Relaxed structures from a DFT study of Hf(OEt)4 adsorbed on α-cristobalite SiO2(101) with 4.9 single silanols per nm²

They can include metastable forms and reference structures, such as a clean host or a free molecule. Learned potentials proposed many of the starting structures, and made any amorphous part.

A slab (C8H36HfO68Si32), relaxed in r2SCAN+rVV10 with the first 40 atoms held:
145
Lattice="12.8567 0 0 -2.0524 12.6918 0 0 0 32" pbc="T T F"
H 7.08 2.814 5
H 3.353 5.987 5
H -0.375 9.16 5
H 8.755 12.333 5
H 1.73 0.184 5.474
H 10.859 3.357 5.474
H 7.132 6.53 5.474
H 3.405 9.703 5.474
O 5.86 1.102 6.332
O 2.133 4.275 6.332
O 11.262 7.448 6.332
O 7.535 10.621 6.332
Si 6.589 2.542 6.355
Si 2.862 5.715 6.355
Si -0.866 8.888 6.355
Si 8.264 12.061 6.355
Si 2.254 0.294 6.843
O 9.267 0.518 6.773
Si 11.383 3.467 6.843
O 5.539 3.691 6.773
Si 7.656 6.64 6.843
O 1.812 6.864 6.773
Si 3.929 9.813 6.843
O 10.941 10.037 6.773
O 0 2.816 6.898
O 9.129 5.989 6.898
O 5.402 9.162 6.898
O 1.675 12.335 6.898
Si 5.232 0.017 7.345
O 2.383 1.84 7.29
Si 1.505 3.19 7.345
O 11.512 5.013 7.29
Si 10.634 6.363 7.345
O 7.785 8.186 7.29
Si 6.907 9.536 7.345
O 4.058 11.358 7.29
O 7.806 2.577 7.414
O 4.078 5.75 7.414
O 0.351 8.923 7.414
O 9.48 12.096 7.414
Si 9.105 1.715 7.849
O 10.405 2.676 7.864
Si 5.38 4.895 7.851
O 6.683 5.847 7.864
Si 1.652 8.064 7.854
O 2.951 9.023 7.863
Si 10.781 11.238 7.854
O -0.776 12.197 7.863
O 5.245 0.678 8.81
O 1.521 3.825 8.828
O 10.641 7.006 8.827
O 6.892 10.201 8.813
O 8.918 1.1 9.33
O 5.204 4.336 9.359
O 1.472 7.483 9.351
O 10.615 10.664 9.359
Si 4.566 0.436 10.246
O 5.481 8.518 10.225
O 1.731 11.71 10.228
O 0.033 2.197 10.257
Si 0.841 3.601 10.269
O 9.182 5.372 10.27
Si 9.979 6.782 10.277
Si 6.219 9.96 10.261
O 3.537 1.644 10.563
O -0.159 4.825 10.596
O 8.97 7.994 10.624
O 5.203 11.159 10.629
Si 9.377 1.331 10.865
Si 5.657 4.538 10.897
Si 1.963 7.709 10.883
Si 11.088 10.894 10.894
O 10.848 0.729 11.148
O 3.43 7.103 11.14
O 9.508 2.91 11.167
O 7.129 3.94 11.19
O 2.066 9.281 11.229
O -0.303 10.295 11.186
O 5.764 6.09 11.34
O 7.428 10.018 11.341
O -1.668 12.464 11.251
O 5.72 0.482 11.367
Si 12.388 1.135 11.382
O 1.996 3.612 11.406
Si 8.695 4.283 11.373
O 11.148 6.809 11.397
Si 4.973 7.53 11.425
Si 1.256 10.665 11.383
Si 3.323 2.743 11.732
Si -0.38 5.951 11.742
Si 8.727 9.161 11.717
O 8.316 0.586 11.825
O 4.597 3.74 11.831
O 0.895 6.938 11.833
O 10.027 10.112 11.843
Si 4.97 12.294 11.777
O 5.313 8.205 12.812
O 1.537 11.34 12.838
O -0.248 1.799 12.856
O 8.98 4.869 12.863
H 9.911 4.921 13.122
H 2.462 11.324 13.137
H 0.657 1.754 13.191
O 3 2.008 13.15
O -0.738 5.232 13.163
O 8.342 8.493 13.173
O 4.581 11.663 13.202
H 3.393 1.14 13.3
H -0.322 4.384 13.349
H 6.31 5.976 13.267
H 7.929 11.584 13.496
H 8.97 7.898 13.602
H 5.275 11.127 13.703
H 2.774 8.746 13.912
O 6.605 6.253 14.148
H 2.805 7.027 14.311
H 4.693 4.325 14.445
O 6.488 10.44 14.42
C 7.47 11.462 14.487
Hf 6.316 8.457 14.589
H 7.208 4.351 14.659
C 2.563 8.019 14.698
H 6.959 12.406 14.714
H 1.494 8.051 14.921
C 6.586 5.145 15.077
H 9.509 6.318 15.072
H 10.335 7.904 15.081
H 9.11 10.295 15.272
C 5.175 4.687 15.356
C 8.538 11.189 15.524
H 9.225 12.037 15.573
C 9.911 7.112 15.708
O 4.755 8.29 15.689
H 4.585 5.506 15.77
O 7.707 8.09 15.904
C 3.378 8.328 15.94
H 7.067 5.532 15.975
H 5.187 3.866 16.075
H 10.736 6.691 16.286
H 3.115 9.322 16.325
H 8.091 11.04 16.509
C 8.82 7.661 16.617
H 3.146 7.606 16.734
H 9.219 8.498 17.207
H 8.523 6.884 17.337

A slab (C8H36HfO68Si32), relaxed in r2SCAN+rVV10 with the first 40 atoms held:
145
Lattice="12.8567 0 0 -2.0524 12.6918 0 0 0 32" pbc="T T F"
H 7.08 2.814 5
H 3.353 5.987 5
H -0.375 9.16 5
H 8.755 12.333 5
H 1.73 0.184 5.474
H 10.859 3.357 5.474
H 7.132 6.53 5.474
H 3.405 9.703 5.474
O 5.86 1.102 6.332
O 2.133 4.275 6.332
O 11.262 7.448 6.332
O 7.535 10.621 6.332
Si 6.589 2.542 6.355
Si 2.862 5.715 6.355
Si -0.866 8.888 6.355
Si 8.264 12.061 6.355
Si 2.254 0.294 6.843
O 9.267 0.518 6.773
Si 11.383 3.467 6.843
O 5.539 3.691 6.773
Si 7.656 6.64 6.843
O 1.812 6.864 6.773
Si 3.929 9.813 6.843
O 10.941 10.037 6.773
O 0 2.816 6.898
O 9.129 5.989 6.898
O 5.402 9.162 6.898
O 1.675 12.335 6.898
Si 5.232 0.017 7.345
O 2.383 1.84 7.29
Si 1.505 3.19 7.345
O 11.512 5.013 7.29
Si 10.634 6.363 7.345
O 7.785 8.186 7.29
Si 6.907 9.536 7.345
O 4.058 11.358 7.29
O 7.806 2.577 7.414
O 4.078 5.75 7.414
O 0.351 8.923 7.414
O 9.48 12.096 7.414
Si 5.38 4.895 7.847
Si 9.108 1.72 7.851
O 10.407 2.677 7.864
O 6.681 5.851 7.862
Si 1.65 8.065 7.854
O 2.953 9.019 7.863
Si 10.775 11.236 7.85
O -0.775 12.188 7.865
O 5.23 0.64 8.833
O 1.538 3.81 8.836
O 10.67 7.011 8.82
O 6.93 10.185 8.822
O 5.206 4.324 9.345
O 10.526 10.655 9.335
O 8.937 1.149 9.355
O 1.461 7.488 9.351
O 9.22 5.342 10.224
O 5.469 8.535 10.238
Si 4.578 0.417 10.294
O 0.097 2.143 10.265
Si 0.886 3.559 10.288
Si 10.005 6.758 10.26
Si 6.274 9.937 10.268
O 1.729 11.703 10.308
O 3.605 1.654 10.642
O -0.133 4.772 10.615
O 8.979 7.954 10.601
O 5.263 11.147 10.623
Si 9.434 1.372 10.882
Si 5.687 4.559 10.871
Si 1.943 7.699 10.885
Si 11.063 10.827 10.852
O -0.331 10.175 10.977
O 10.891 0.742 11.146
O 7.156 3.936 11.127
O 3.416 7.08 11.117
O 5.82 6.127 11.236
O -1.65 12.388 11.245
O 9.544 2.936 11.257
O 2.063 9.26 11.272
O 5.782 0.438 11.379
Si 12.449 1.082 11.389
O 2.023 3.57 11.437
Si 8.704 4.309 11.365
O 11.163 6.763 11.389
Si 4.954 7.483 11.365
O 7.438 9.944 11.39
Si 1.174 10.614 11.386
Si -0.369 5.905 11.748
Si 5.062 12.304 11.729
O 8.37 0.612 11.84
Si 3.385 2.769 11.806
O 4.63 3.809 11.826
O 0.899 6.905 11.838
Si 8.752 9.074 11.751
O 10.029 10.06 11.839
O 8.925 4.991 12.832
O 5.14 8.161 12.836
O -0.176 1.725 12.868
O 1.237 11.23 12.866
H 6.42 2.47 13.097
H 0.71 1.621 13.24
H 9.833 4.957 13.166
O -0.726 5.2 13.174
H 6.049 8.217 13.16
O 8.398 8.343 13.164
H 4.543 10.672 13.198
O 4.881 11.586 13.201
O 3.157 2.116 13.26
H 8.728 7.447 13.29
H -0.292 4.364 13.374
H 1.916 10.886 13.505
H 3.932 1.696 13.705
C 6.398 2.265 14.171
H 7.632 12.269 14.15
O 5.494 1.178 14.401
H 7.414 1.969 14.465
H 7.317 10.571 14.533
H 4.967 3.802 14.647
H 2.16 8.614 14.558
O 3.061 10.452 14.578
H 6.658 4.323 14.716
C 5.974 3.5 14.935
C 7.737 11.501 14.919
H 8.802 11.342 15.105
C 2.523 9.343 15.292
Hf 3.888 12.162 15.299
H 4.424 8.383 15.585
H 0.386 12.582 15.695
H 1.664 9.676 15.887
H 5.988 3.312 16.011
O 5.664 12.14 15.993
H 3.059 1.475 16.178
C 3.572 8.712 16.183
C 7.036 11.917 16.198
H 9.531 0.148 16.591
C 2.645 0.537 16.552
H 3.163 7.846 16.706
H 3.92 9.426 16.934
O 2.78 12.259 16.863
H 7.157 11.145 16.967
H 1.7 0.752 17.055
C 1.567 12.557 17.502
H 1.137 11.628 17.896
H 3.823 0.516 18.36

A slab (C8H36HfO68Si32), relaxed in r2SCAN+rVV10 with the first 40 atoms held:
145
Lattice="12.8567 0 0 -2.0524 12.6918 0 0 0 32" pbc="T T F"
H 7.08 2.814 5
H 3.353 5.987 5
H -0.375 9.16 5
H 8.755 12.333 5
H 1.73 0.184 5.474
H 10.859 3.357 5.474
H 7.132 6.53 5.474
H 3.405 9.703 5.474
O 5.86 1.102 6.332
O 2.133 4.275 6.332
O 11.262 7.448 6.332
O 7.535 10.621 6.332
Si 6.589 2.542 6.355
Si 2.862 5.715 6.355
Si -0.866 8.888 6.355
Si 8.264 12.061 6.355
Si 2.254 0.294 6.843
O 9.267 0.518 6.773
Si 11.383 3.467 6.843
O 5.539 3.691 6.773
Si 7.656 6.64 6.843
O 1.812 6.864 6.773
Si 3.929 9.813 6.843
O 10.941 10.037 6.773
O 0 2.816 6.898
O 9.129 5.989 6.898
O 5.402 9.162 6.898
O 1.675 12.335 6.898
Si 5.232 0.017 7.345
O 2.383 1.84 7.29
Si 1.505 3.19 7.345
O 11.512 5.013 7.29
Si 10.634 6.363 7.345
O 7.785 8.186 7.29
Si 6.907 9.536 7.345
O 4.058 11.358 7.29
O 7.806 2.577 7.414
O 4.078 5.75 7.414
O 0.351 8.923 7.414
O 9.48 12.096 7.414
Si 5.38 4.895 7.847
Si 9.107 1.719 7.852
O 10.408 2.676 7.864
O 6.681 5.851 7.862
Si 1.649 8.065 7.854
O 2.954 9.019 7.863
Si 10.774 11.236 7.85
O -0.776 12.187 7.866
O 5.235 0.638 8.834
O 1.536 3.803 8.84
O 10.672 7.012 8.818
O 6.936 10.185 8.821
O 5.207 4.328 9.348
O 10.517 10.655 9.333
O 8.931 1.155 9.359
O 1.458 7.488 9.351
O 9.225 5.329 10.211
O 5.465 8.531 10.223
Si 4.575 0.408 10.291
O 0.091 2.135 10.27
Si 0.882 3.549 10.292
Si 10.003 6.75 10.254
Si 6.274 9.931 10.263
O 1.718 11.699 10.29
O 3.609 1.65 10.639
O -0.135 4.764 10.619
O 8.97 7.941 10.593
O 5.264 11.142 10.613
Si 9.421 1.369 10.889
Si 5.682 4.564 10.876
Si 1.935 7.702 10.885
Si 11.052 10.82 10.852
O -0.34 10.171 10.968
O 10.878 0.739 11.15
O 7.152 3.946 11.138
O 3.41 7.087 11.118
O 5.811 6.131 11.246
O 9.531 2.932 11.276
O 2.052 9.263 11.272
O -1.665 12.379 11.252
O 5.771 0.416 11.386
Si 12.438 1.076 11.393
O 2.018 3.556 11.443
Si 8.702 4.313 11.364
O 11.16 6.758 11.385
Si 4.948 7.49 11.36
O 7.431 9.93 11.39
Si 1.162 10.618 11.376
Si -0.372 5.902 11.747
Si 8.746 9.057 11.748
Si 5.054 12.287 11.731
O 8.356 0.606 11.845
Si 3.386 2.762 11.804
O 4.621 3.812 11.824
O 0.894 6.902 11.837
O 10.022 10.044 11.836
O 8.936 5.02 12.82
O 5.138 8.188 12.822
O 1.223 11.249 12.848
O -0.188 1.719 12.872
H 6.452 2.451 13.135
H 9.849 4.99 13.144
H 0.696 1.609 13.247
O -0.737 5.201 13.175
H 6.047 8.225 13.153
O 8.396 8.316 13.156
H 4.61 10.607 13.162
O 4.883 11.542 13.191
O 3.162 2.097 13.256
H 8.701 7.407 13.259
H -0.305 4.365 13.379
H 1.895 10.891 13.494
H 3.916 1.625 13.674
C 6.268 2.325 14.206
H 7.571 12.055 14.158
O 5.543 1.116 14.4
H 5.635 3.161 14.526
H 2.047 8.61 14.494
O 3.002 10.419 14.549
H 8.248 1.553 14.604
H 7.346 10.365 14.631
H 8.083 3.303 14.8
C 7.583 2.345 14.958
C 7.721 11.334 14.965
H 8.794 11.238 15.146
C 2.434 9.312 15.243
Hf 3.88 12.087 15.295
H 4.304 8.288 15.511
H 0.414 12.416 15.55
H 1.586 9.658 15.846
H 2.991 1.34 16.049
H 7.426 2.21 16.032
O 5.624 11.887 16.038
C 3.464 8.631 16.118
C 7.01 11.775 16.229
C 2.6 0.387 16.411
H 9.447 0.056 16.561
H 3.027 7.768 16.623
H 1.621 0.564 16.861
H 3.836 9.318 16.882
O 2.757 12.201 16.851
H 7.194 11.059 17.039
C 1.5 12.461 17.419
H 1.086 11.522 17.807
H 3.685 0.44 18.276

A slab (C8H36HfO68Si32), relaxed in r2SCAN+rVV10 with the first 40 atoms held:
145
Lattice="12.8567 0 0 -2.0524 12.6918 0 0 0 32" pbc="T T F"
H 7.08 2.814 5
H 3.353 5.987 5
H -0.375 9.16 5
H 8.755 12.333 5
H 1.73 0.184 5.474
H 10.859 3.357 5.474
H 7.132 6.53 5.474
H 3.405 9.703 5.474
O 5.86 1.102 6.332
O 2.133 4.275 6.332
O 11.262 7.448 6.332
O 7.535 10.621 6.332
Si 6.589 2.542 6.355
Si 2.862 5.715 6.355
Si -0.866 8.888 6.355
Si 8.264 12.061 6.355
Si 2.254 0.294 6.843
O 9.267 0.518 6.773
Si 11.383 3.467 6.843
O 5.539 3.691 6.773
Si 7.656 6.64 6.843
O 1.812 6.864 6.773
Si 3.929 9.813 6.843
O 10.941 10.037 6.773
O 0 2.816 6.898
O 9.129 5.989 6.898
O 5.402 9.162 6.898
O 1.675 12.335 6.898
Si 5.232 0.017 7.345
O 2.383 1.84 7.29
Si 1.505 3.19 7.345
O 11.512 5.013 7.29
Si 10.634 6.363 7.345
O 7.785 8.186 7.29
Si 6.907 9.536 7.345
O 4.058 11.358 7.29
O 7.806 2.577 7.414
O 4.078 5.75 7.414
O 0.351 8.923 7.414
O 9.48 12.096 7.414
Si 5.38 4.895 7.847
Si 10.773 11.236 7.849
Si 9.107 1.719 7.852
O 10.408 2.676 7.864
O 6.681 5.851 7.862
Si 1.65 8.065 7.854
O 2.953 9.019 7.863
O -0.776 12.187 7.866
O 5.241 0.637 8.836
O 1.535 3.806 8.838
O 10.675 7.009 8.819
O 6.93 10.185 8.823
O 5.207 4.325 9.346
O 10.508 10.652 9.329
O 8.933 1.153 9.359
O 1.462 7.487 9.351
O 9.223 5.326 10.209
O 5.469 8.525 10.227
Si 4.58 0.402 10.291
O 0.093 2.131 10.262
Si 0.881 3.548 10.288
Si 10.004 6.745 10.254
Si 6.277 9.926 10.268
O 1.724 11.692 10.275
O 3.612 1.641 10.643
O -0.138 4.76 10.619
O 8.971 7.936 10.591
O 5.267 11.132 10.637
Si 11.052 10.816 10.843
Si 9.425 1.369 10.888
Si 5.681 4.557 10.874
Si 1.937 7.7 10.886
O -0.34 10.164 10.942
O 10.882 0.738 11.149
O 7.152 3.937 11.135
O 3.411 7.086 11.124
O 5.812 6.123 11.245
O -1.662 12.374 11.245
O 9.535 2.931 11.274
O 2.05 9.261 11.274
O 5.769 0.401 11.396
Si 12.444 1.072 11.388
O 2.019 3.556 11.435
Si 8.702 4.309 11.362
O 11.158 6.752 11.386
Si 4.952 7.483 11.363
O 7.439 9.925 11.391
Si 1.158 10.615 11.36
Si -0.373 5.898 11.748
Si 8.753 9.051 11.746
Si 5.061 12.285 11.746
O 8.359 0.609 11.846
Si 3.382 2.758 11.803
O 4.62 3.805 11.822
O 0.894 6.899 11.835
O 10.03 10.038 11.833
O 8.933 5.017 12.818
O 5.15 8.177 12.826
O 1.202 11.255 12.829
O -0.175 1.715 12.865
H 6.419 2.424 13.123
H 9.844 4.982 13.146
H 6.061 8.214 13.15
H 0.712 1.609 13.234
O -0.733 5.198 13.176
O 8.407 8.314 13.156
H 4.615 10.633 13.201
O 4.905 11.563 13.223
O 3.144 2.1 13.255
H 8.714 7.406 13.263
H -0.3 4.362 13.381
H 1.877 10.901 13.473
H 3.896 1.631 13.683
C 6.224 2.326 14.195
O 5.482 1.128 14.41
H 1.969 8.643 14.43
H 5.596 3.175 14.488
O 2.98 10.421 14.523
H 8.194 1.548 14.625
H 8.039 3.3 14.785
H 7.24 11.973 14.926
C 7.531 2.35 14.958
H 6.537 9.584 15.134
C 2.376 9.317 15.194
Hf 3.8 12.096 15.307
H 4.202 8.211 15.442
H 0.326 12.242 15.509
H 1.538 9.678 15.803
H 8.17 9.827 15.761
C 7.118 10.069 15.923
C 6.899 11.567 15.888
H 2.824 1.202 15.966
H 7.365 2.237 16.033
C 3.382 8.586 16.056
O 5.54 11.882 16.077
C 2.471 0.243 16.351
H 2.91 7.74 16.56
H 7.479 12.057 16.677
H 1.478 0.391 16.782
H 3.791 9.252 16.821
O 2.658 12.171 16.847
H 6.801 9.658 16.883
C 1.382 12.392 17.391
H 1.005 11.448 17.803
H 3.525 0.403 18.227

A slab (C8H36HfO68Si32), relaxed in r2SCAN+rVV10 with the first 40 atoms held:
145
Lattice="12.8567 0 0 -2.0524 12.6918 0 0 0 32" pbc="T T F"
H 7.08 2.814 5
H 3.353 5.987 5
H -0.375 9.16 5
H 8.755 12.333 5
H 1.73 0.184 5.474
H 10.859 3.357 5.474
H 7.132 6.53 5.474
H 3.405 9.703 5.474
O 5.86 1.102 6.332
O 2.133 4.275 6.332
O 11.262 7.448 6.332
O 7.535 10.621 6.332
Si 6.589 2.542 6.355
Si 2.862 5.715 6.355
Si -0.866 8.888 6.355
Si 8.264 12.061 6.355
Si 2.254 0.294 6.843
O 9.267 0.518 6.773
Si 11.383 3.467 6.843
O 5.539 3.691 6.773
Si 7.656 6.64 6.843
O 1.812 6.864 6.773
Si 3.929 9.813 6.843
O 10.941 10.037 6.773
O 0 2.816 6.898
O 9.129 5.989 6.898
O 5.402 9.162 6.898
O 1.675 12.335 6.898
Si 5.232 0.017 7.345
O 2.383 1.84 7.29
Si 1.505 3.19 7.345
O 11.512 5.013 7.29
Si 10.634 6.363 7.345
O 7.785 8.186 7.29
Si 6.907 9.536 7.345
O 4.058 11.358 7.29
O 7.806 2.577 7.414
O 4.078 5.75 7.414
O 0.351 8.923 7.414
O 9.48 12.096 7.414
Si 10.776 11.239 7.847
Si 9.107 1.72 7.851
O 10.408 2.676 7.863
Si 5.377 4.891 7.854
O 6.681 5.845 7.864
Si 1.649 8.068 7.857
O 2.956 9.015 7.864
O -0.774 12.189 7.865
O 5.276 0.624 8.838
O 1.534 3.821 8.829
O 10.669 6.999 8.825
O 6.925 10.165 8.831
O 10.535 10.669 9.336
O 8.928 1.154 9.351
O 5.179 4.316 9.352
O 1.431 7.542 9.372
O 0.104 2.114 10.226
O 9.214 5.304 10.207
O 5.495 8.471 10.235
O 1.75 11.613 10.204
Si 4.607 0.33 10.274
Si 0.879 3.537 10.271
Si 9.995 6.722 10.258
Si 6.26 9.901 10.275
O 3.578 1.538 10.596
O -0.15 4.728 10.629
O 8.966 7.914 10.602
O 5.244 11.101 10.629
Si 9.396 1.351 10.888
Si 5.649 4.501 10.892
Si 1.906 7.701 10.914
Si 11.039 10.839 10.861
O -0.351 10.195 11.02
O 10.871 0.742 11.132
O 7.133 3.914 11.121
O 3.384 7.089 11.093
O 9.513 2.914 11.288
O 5.731 6.058 11.306
O -1.675 12.393 11.285
O 5.736 0.323 11.429
Si 12.421 1.093 11.372
O 2.042 3.535 11.397
Si 8.678 4.291 11.361
O 11.15 6.723 11.392
Si 4.927 7.459 11.374
O 1.999 9.242 11.408
O 7.42 9.89 11.403
Si 1.166 10.633 11.363
Si 3.36 2.657 11.742
Si 8.746 9.036 11.75
O 8.341 0.571 11.817
O 4.622 3.667 11.827
Si -0.387 5.862 11.761
O 0.878 6.864 11.844
O 10.002 10.051 11.817
Si 5.053 12.218 11.799
O -0.203 1.797 12.829
O 8.885 5.022 12.81
O 5.069 8.149 12.835
O 1.287 11.44 12.763
H 3.192 5.663 13.14
H 5.946 8.432 13.12
H 3.283 0.97 13.186
H 0.703 1.753 13.164
O 3.046 1.909 13.158
H 9.783 4.981 13.165
O -0.725 5.145 13.186
H 8.637 7.359 13.222
O 8.484 8.312 13.183
H -0.429 4.233 13.29
O 4.999 11.564 13.265
H -1.373 8.599 13.43
H 1.837 11.018 13.476
H 4.288 10.96 13.54
C 3.122 5.731 14.23
H -1.246 10.952 14.229
H 2.303 5.071 14.542
H 5.24 5.942 14.538
C -1.207 8.815 14.49
H 4.656 4.27 14.595
O 2.796 7.055 14.578
H 10.046 10.239 14.654
O 2.82 10.414 14.659
O 0.174 8.732 14.75
C 11.119 10.19 14.838
C 4.424 5.3 14.872
H 3.321 12.386 14.953
H 11.134 8.043 15.072
Hf 2.001 8.647 15.246
H 0.839 12.148 15.337
C 2.911 11.557 15.537
H -1.551 10.413 15.891
H 4.354 5.362 15.96
C 1.566 11.939 16.123
H 3.629 11.329 16.33
H 3.725 0.145 16.736
H 1.169 11.144 16.76
O 2.151 8.667 17.15
H 2.554 6.128 17.934
H 4.063 7.038 18.098
C 3.064 6.9 18.515
C 2.285 8.199 18.467
H 1.287 8.063 18.899
H 2.794 8.969 19.057
H 3.162 6.548 19.544

The free adsorbate (C8H20HfO4), relaxed in r2SCAN+rVV10:
33
C8H20HfO4
Hf -0.335 0.22 0.062
C -0.774 -3.554 -0.872
C -1.757 -2.453 -1.222
O -1.322 -1.212 -0.749
H -1.125 -4.518 -1.245
H 0.203 -3.346 -1.312
H -0.652 -3.625 0.211
H -1.887 -2.396 -2.31
H -2.741 -2.674 -0.79
C -3.557 0.234 2.173
C -2.457 1.266 2.329
O -1.41 1.036 1.431
H -3.168 -0.768 2.361
H -3.961 0.258 1.16
H -4.37 0.426 2.876
H -2.061 1.245 3.352
H -2.858 2.273 2.158
C 3.611 -0.086 0.51
C 2.542 -0.785 1.329
O 1.262 -0.484 0.856
H 3.554 -0.398 -0.534
H 3.476 0.996 0.552
H 4.606 -0.327 0.89
H 2.616 -0.483 2.381
H 2.689 -1.871 1.292
C 1.988 2.794 -2.082
C 0.503 2.509 -2.182
O 0.114 1.525 -1.27
H 2.241 3.148 -1.081
H 2.564 1.888 -2.28
H 2.284 3.558 -2.804
H -0.07 3.425 -1.989
H 0.251 2.177 -3.197
